Relaxed structures: amorphous Sb24Si20S56

A learned potential made each cell by melting and quenching, and set its density. DFT then relaxed only the atoms.

A cell of the glass (S46Sb20Si16), relaxed in r2SCAN-D3:
82
Lattice="13.6351 0 0 0 13.6351 0 0 0 13.6351" pbc="T T T"
S 8.501 13.031 0.782
S 1.986 2.66 0.855
S 9.902 5.842 0.883
Sb 0.848 4.871 1.131
Sb 4.398 13.061 1.11
Si 11.031 4.011 1.168
Si 10.202 0.566 1.312
Sb 5.038 8.728 1.38
S 9.475 2.593 1.528
S 5.461 3.466 1.622
Sb 2.168 8.68 1.702
S 11.537 10.551 1.678
Sb 1.616 12.756 1.908
Si 3.42 3.318 2.263
Sb 9.504 9.265 2.406
S 12.545 4.112 2.615
S 2.612 5.213 2.857
Sb 5.23 11.051 3.031
S 11.163 0.205 3.178
Si 11.102 11.696 3.392
Si 5.869 2.534 3.527
Sb 5.35 6.926 3.612
S 7.132 0.842 3.665
Sb 2.452 10.698 3.784
S 3.814 1.955 3.9
S 13.214 8.048 4.049
S 9.192 11.072 4.034
Sb 10.85 7.306 4.224
S 7.512 7.881 4.473
S 6.805 3.931 4.836
S 0.701 2.997 4.934
S 12.648 11.498 4.867
Sb 8.653 2.27 5.033
S 4.412 8.088 5.617
Si 12.703 9.45 5.569
Si 6.396 8.62 6.15
Sb 0.909 0.105 6.216
Sb 2.606 3.753 6.243
S 10.811 8.713 6.223
Sb 12.85 4.192 6.526
S 6.65 10.674 6.684
S 12.262 0.727 6.978
S 0.612 9.523 7.008
S 8.269 1.228 7.247
S 1.16 5.517 7.162
S 2.184 1.666 7.731
S 8.758 4.712 7.85
S 7.158 7.758 7.963
S 5.548 3.254 8.093
Sb 0.452 11.668 8.292
Si 7.657 2.921 8.363
Si 7.56 9.795 8.409
Sb 13.188 2.266 8.695
S 9.603 10.386 8.706
S 11.691 6.168 8.803
S 3.677 6.044 9.118
S 2.715 11.236 9.155
Si 10.228 4.678 9.432
S 10.88 2.752 9.796
S 5.234 0.087 9.888
Si 5.481 2.175 9.972
S 0.878 7.956 10.115
S 6.817 10.335 10.335
S 7.553 2.505 10.449
Si 13.045 6.458 10.459
Si 8.812 11.079 10.55
Si 2.178 6.33 10.579
Sb 2.954 13.148 10.671
S 0.691 4.781 10.815
S 8.948 13.182 10.813
Sb 5.077 5.371 11.012
S 9.183 5.476 11.148
S 4.149 3.092 11.337
S 12.059 7.205 12.201
S 9.854 10.492 12.329
S 3.313 6.464 12.386
Si 10.737 5.588 12.574
Sb 3.957 11.242 12.559
Si 9.715 12.599 12.703
S 11.851 3.772 12.861
S 11.439 0.115 13.261
Sb 1.302 10.729 13.481

A cell of the glass (S44Sb18Si16), relaxed in r2SCAN-D3:
78
Lattice="13.3966 0 0 0 13.3966 0 0 0 13.3966" pbc="T T T"
S 1.764 3.837 0.11
S 9.796 11.891 0.055
S 7.46 6.855 0.543
S 12.87 12.917 0.487
S 0.312 9.124 0.703
S 6.517 13.214 0.947
Si 9.231 5.912 1.172
S 10.892 7.219 1.185
Si 5.262 1.469 1.3
Sb 1.482 7.091 1.369
S 3.197 0.934 1.573
Si 11.162 12.333 1.641
Sb 12.466 5.393 1.715
Sb 5.353 11.394 2.216
Sb 6.173 7.672 2.477
Sb 7.902 10.051 2.458
Si 0.101 10.015 2.604
S 11.459 10.614 2.839
S 10.326 0.467 2.867
S 1.655 11.447 2.937
S 6.131 2.46 2.957
S 8.99 4.806 2.988
S 0.07 1.807 3.211
Sb 5.014 4.668 3.211
Si 11.95 0.804 4.243
S 12.29 5.554 4.194
S 0.421 8.772 4.325
S 3.905 9.05 4.398
Si 10.207 5.801 4.471
S 9.861 7.898 4.629
Si 2.064 10.118 4.572
Sb 2.385 4.362 4.845
Sb 5.903 12.482 4.845
Sb 1.839 1.687 4.991
Sb 8.209 10.822 5.191
S 12.621 12.431 5.275
S 5.972 4.884 5.45
Sb 7.505 7.926 5.362
S 11.174 1.845 5.96
S 9.698 4.769 6.26
Sb 4.627 10.423 6.382
S 2.24 11.104 6.432
Si 4.337 3.997 6.502
Si 11.887 0.101 6.923
S 4.537 1.877 6.877
Sb 8.312 6.193 7.654
S 10.378 12.446 8.038
S 12.49 6.696 8.305
Sb 7.067 13.36 8.431
S 13.345 0.294 8.476
S 4.407 4.81 8.478
Sb 10.375 7.955 8.693
S 4.748 12.473 8.865
Sb 4.542 2.46 9.282
S 6.968 2.094 9.618
S 0.684 3.818 9.587
S 5.446 9.086 9.609
Si 11.76 12.845 9.61
Si 12.433 5.133 9.715
S 10.499 4.196 9.793
Si 5.689 11.111 10.25
S 7.686 11.81 10.288
S 12.23 11.172 10.834
S 2.053 8.901 10.887
S 9.468 7.417 10.968
S 10.981 0.777 11.085
Si 4.118 9.024 11.307
Si 10.31 5.54 11.455
S 1.948 1.101 11.641
S 12.437 5.9 11.741
Sb 0.171 2.83 11.842
Sb 2.193 6.653 11.936
S 4.658 10.956 12.11
Si 11.477 12.501 12.325
S 4.535 7.298 12.458
S 5.004 2.699 12.93
S 9.456 4.403 13.015
Si 2.973 2.107 13.214

A cell of the glass (S45Sb20Si16), relaxed in r2SCAN-D3:
81
Lattice="13.5802 0 0 0 13.5802 0 0 0 13.5802" pbc="T T T"
Sb 5.318 11.166 0.544
S 1.723 13.078 0.626
S 1.158 4.024 0.936
S 9.919 6.126 0.861
Sb 7.985 12.353 0.876
Si 8.47 4.614 1.049
Si 13.268 12.607 1.058
Sb 3.391 7.792 1.284
S 9.213 10.351 1.646
S 5.966 1.788 1.669
S 12.339 0.634 2.131
S 6.745 5.198 2.191
S 9.169 3.064 2.331
Sb 5.793 9.037 2.342
S 12.962 11 2.429
Si 1.109 5.374 2.622
S 13.078 6.764 2.557
Si 7.097 3.175 2.842
S 4.662 11.145 2.901
S 3.032 6.148 3.073
Si 12.296 12.68 3.601
S 10.317 12.498 4.327
S 0.564 4.269 4.357
Si 12.656 5.835 4.469
S 6.539 2.733 4.808
S 10.774 5.122 4.941
S 5.79 6.473 5.081
S 0.199 13 5.109
Sb 10.638 10.641 5.898
S 13.074 7.337 5.952
Sb 13.558 10.713 6.032
S 7.011 10.508 6.065
Sb 7.109 4.718 6.226
S 3.805 8.943 6.532
S 4.221 12.381 6.574
S 11.545 1.209 6.748
Sb 8.227 8.404 6.798
Si 4.923 7.128 6.904
Si 5.171 10.503 7.061
Sb 11.075 6.682 7.212
Sb 4.678 3.655 7.462
S 3.445 5.749 7.584
Sb 10.246 2.97 7.799
Sb 13.523 0.93 8.143
S 6.478 7.393 8.332
Sb 10.049 12.027 8.348
Si 4.938 12.829 8.525
Sb 12.477 4.598 8.594
S 6.666 0.505 8.696
Sb 12.929 11.671 8.684
S 11.664 8.652 8.815
S 5.337 10.833 9.201
S 1.135 7.727 9.34
Sb 9.394 9.41 9.313
Sb 1.844 10.047 9.51
S 3.595 0.458 9.658
S 5.435 3.622 9.839
Si 5.421 1.543 10.113
S 12.702 1.562 10.377
Sb 10.255 1.924 10.491
Si 11.112 4.409 10.811
S 9.585 5.988 10.789
S 1.535 4.654 11
Si 1.87 6.766 11.116
S 3.916 7.265 11.137
S 1.968 10.357 11.879
Sb 1.057 12.685 11.887
S 5.962 1.02 12.115
S 8.69 11.614 12.17
Si 9.559 7.137 12.587
S 10.957 8.759 12.648
S 12.063 4.173 12.717
S 7.753 8.267 12.658
S 12.394 12.192 12.747
S 7.799 3.817 12.755
Si 0.415 5.034 12.797
S 0.59 7.162 12.797
Sb 5.097 6.229 13.084
S 4.227 3.918 13.164
Si 9.176 9.818 13.184
Si 5.996 2.792 13.343

A cell of the glass (S46Sb20Si16), relaxed in r2SCAN-D3:
82
Lattice="13.6351 0 0 0 13.6351 0 0 0 13.6351" pbc="T T T"
S 2.871 2.423 0.131
S 13.264 0.923 0.249
S 13.418 4.232 0.428
Si 0.893 2.494 0.964
S 13.013 7.528 0.995
S 2.648 6.284 1.329
Sb 5.256 9.457 1.286
Si 0.598 5.886 1.55
Sb 2.874 12.61 1.557
S 10.169 9.36 1.751
Sb 2.449 9.78 2.011
Sb 11.044 7.164 2.492
S 13.04 11.219 2.867
S 1.212 2.34 3.077
S 11.291 3.042 3.224
Si 11.292 10.101 3.398
S 7.489 3.454 3.572
S 0.203 5.632 3.649
S 7.897 6.793 3.712
Si 13.284 3.584 3.836
S 4.71 1.503 4.185
S 7.946 0.157 4.458
S 11.795 8.339 4.478
S 4.815 8.163 4.629
S 10.217 11.476 4.599
Sb 12.301 12.77 4.636
Si 6.653 1.842 4.76
Si 7.971 5.001 4.918
S 1.952 13.231 5.018
Si 10.992 3.17 5.346
Si 6.692 7.454 5.348
S 5.223 11.494 5.292
S 2.1 9.754 5.627
S 13.033 3.431 5.949
S 9.844 4.856 5.975
Si 4.221 9.761 5.965
Sb 4.055 13.542 6.255
Si 8.57 0.699 6.409
S 6.485 5.558 6.361
S 10.596 1.404 6.49
S 7.772 8.861 6.491
Si 1.527 11.708 6.454
S 13.061 11.54 6.691
S 7.059 2.133 6.876
Sb 2.865 5.957 7.238
Sb 0.19 7.198 7.427
S 2.533 3.484 7.473
S 8.873 12.757 7.8
S 11.015 8.927 7.926
S 4.411 9.138 8.002
S 2.626 12.193 8.127
Sb 6.686 8.309 8.634
Sb 6.617 12.223 8.682
S 12.46 5.913 9.069
Sb 1.247 9.069 9.331
Si 10.972 7.42 9.422
Si 2.89 3.762 9.529
S 9.119 6.377 9.479
S 3.722 5.734 9.564
Sb 12.185 10.278 9.636
S 7.51 10.269 9.861
S 9.412 2.658 9.98
S 4.202 2.381 10.495
S 6.733 0.068 10.604
S 1.143 3.431 10.749
Sb 9.127 0.464 11.024
S 11.249 8.552 11.226
Sb 3.852 10.669 11.328
S 1.912 13.625 11.402
Sb 0.625 7.394 11.591
Si 2.468 2.027 11.678
S 7.045 4.65 11.77
Si 8.831 3.458 11.878
Sb 8.592 6.539 11.914
Sb 5.136 8.285 12.291
Sb 3.137 6.182 12.445
S 10.254 4.874 12.632
S 13.506 11.34 12.816
Sb 1.699 9.684 12.915
S 8.628 1.731 13.092
Si 1.075 13.049 13.314
Sb 5.144 12.009 13.536

A cell of the glass (S44Sb18Si16), relaxed in r2SCAN-D3:
78
Lattice="13.3966 0 0 0 13.3966 0 0 0 13.3966" pbc="T T T"
Sb 7.405 9.549 0.24
S 2.213 12.719 0.156
Sb 1.092 8.757 0.422
S 5.929 5.217 0.567
S 1.24 2.485 0.85
Sb 9.708 12.733 0.879
S 5.3 10.734 1.202
Sb 7.317 0.744 1.604
Sb 0.382 4.7 1.58
Sb 9.012 10.467 2.507
S 10.975 0.757 2.556
S 13.053 11.192 3.063
Sb 6.593 11.889 3.23
S 12.205 3.764 3.261
S 12.028 7.236 3.694
Si 11.995 12.888 3.843
S 3.085 11.638 4.068
S 2.411 8.334 4.213
S 8.59 5.985 4.356
S 6.145 8.345 4.368
S 4.873 1.892 4.459
Si 1.032 11.943 4.537
Si 12.656 5.355 4.554
S 0.285 0.514 4.738
Sb 7.233 2.473 4.694
S 1.354 5.056 4.811
Si 10.435 6.836 5.044
S 7.715 0.066 5.27
S 10.817 11.894 5.355
Si 7.805 7.602 5.5
Si 2.723 10.033 5.457
Si 2.027 6.863 5.725
S 9.645 8.613 5.902
Si 9.627 0.063 6.131
S 10.586 1.974 6.056
Si 5.151 7.941 6.237
S 11.394 5.369 6.271
S 0.949 10.793 6.348
S 3.955 6.183 6.395
Si 4.915 1.866 6.621
S 6.604 3.094 7.023
S 4.208 9.719 6.956
S 0.719 7.531 7.186
S 3.039 2.471 7.425
S 6.849 7.391 7.392
S 5.153 13.293 7.414
Si 10.821 1.402 8.098
S 9.374 13.248 8.238
Sb 2.878 0.158 8.274
S 12.749 0.588 8.568
Sb 0.533 5.404 8.649
S 10.042 6.855 9.371
S 10.693 2.943 9.524
Sb 3.262 5.668 9.632
Sb 2.322 8.374 9.91
Si 12.436 1.881 10.21
Sb 11.346 8.791 10.25
S 3.432 0.656 10.634
S 0.724 3.071 10.671
S 0.828 11.529 10.716
S 6.013 3.555 11.049
S 6.872 7.017 10.972
Sb 0.096 7.081 11.112
Si 8.994 6.834 11.202
S 4.195 10.849 11.301
Si 2.619 12.284 11.529
Si 6.912 5.175 12.091
S 2.773 5.255 12.099
S 7.666 11.445 12.087
S 12.092 1.078 12.156
S 9.022 4.992 12.284
S 9.939 8.415 12.32
Sb 3.577 8.636 12.425
Si 13.289 2.778 12.65
Sb 4.382 3.582 12.891
Sb 5.685 12.628 13.027
S 12.134 4.457 13.194
Sb 0.151 11.262 13.165

A cell of the glass (S45Sb20Si16), relaxed in r2SCAN-D3:
81
Lattice="13.5802 0 0 0 13.5802 0 0 0 13.5802" pbc="T T T"
S 7.785 1.658 0.288
S 7.257 5.494 0.335
Sb 3.63 5.495 0.399
S 4.654 7.797 0.372
S 13.36 10.506 0.393
S 2.245 13.077 0.449
Si 1.856 10.983 0.614
S 1.377 6.184 1.035
S 10.777 3.513 1.08
S 9.742 12.375 1.334
S 6.261 11.654 1.612
S 0.081 1.765 2.057
Si 1.598 0.307 2.298
S 2.959 10.209 2.259
Si 8.198 11.351 2.37
S 8.961 9.37 2.687
Sb 6.961 6.083 2.752
S 3.257 1.409 3.065
Sb 4.357 4.936 3.151
Sb 1.562 3.142 3.487
S 8.067 4.033 3.576
S 0.625 12.523 3.664
S 13.559 9.282 3.766
Si 1.612 10.629 3.889
Sb 3.704 7.448 4.324
S 8.008 11.921 4.446
Sb 0.833 7.123 4.549
Si 8.902 10.009 4.697
S 11.16 6.676 5.683
S 10.774 10.178 5.709
S 2.638 10.435 5.732
S 12.54 3.603 5.815
S 8.061 8.446 5.909
Sb 0.744 1.951 6.007
Sb 7.752 4.068 6.005
Sb 3.946 12.694 6.025
S 9.338 2.181 6.175
Sb 5.641 1.952 6.477
Si 10.106 8.326 6.528
Sb 3.322 6.118 6.832
Si 11.048 2.953 7.23
Sb 1.161 7.975 7.315
Sb 5.866 10.999 7.399
Sb 11.045 12.915 7.447
Sb 3.117 2.705 7.689
S 13.227 11.746 7.661
S 7.654 12.616 7.741
Si 11.519 6.275 7.769
S 5.419 6.846 7.923
S 10.386 4.594 8.437
S 13.498 6.051 8.417
Sb 2.632 13.56 8.441
S 11.805 1.475 8.536
S 10.482 7.99 8.578
Sb 6.93 1.051 8.908
S 10.501 11.793 9.55
S 5.063 11.024 9.675
Si 12.585 11.428 9.656
Si 5.168 6 9.855
S 5.704 3.952 10.146
Si 3.566 3.669 10.214
S 3.069 5.797 10.299
Sb 4.705 13.375 10.366
S 13.042 9.496 10.497
S 6.475 7.295 10.899
S 0.046 12.629 11.09
S 2.764 2.353 11.467
S 9.59 4.081 11.727
S 7.886 12.257 11.834
Si 0.429 10.717 11.939
S 13.095 4.16 11.988
S 10.517 0.771 12.344
S 2.504 10.274 12.277
Sb 0.189 6.469 12.438
Si 11.266 4.691 12.938
Sb 6.255 10.746 12.893
Si 6.503 7.291 13.058
Si 9.611 2.523 13.174
S 7.871 8.92 13.243
Si 8.848 13.456 13.299
S 11.503 6.753 13.384
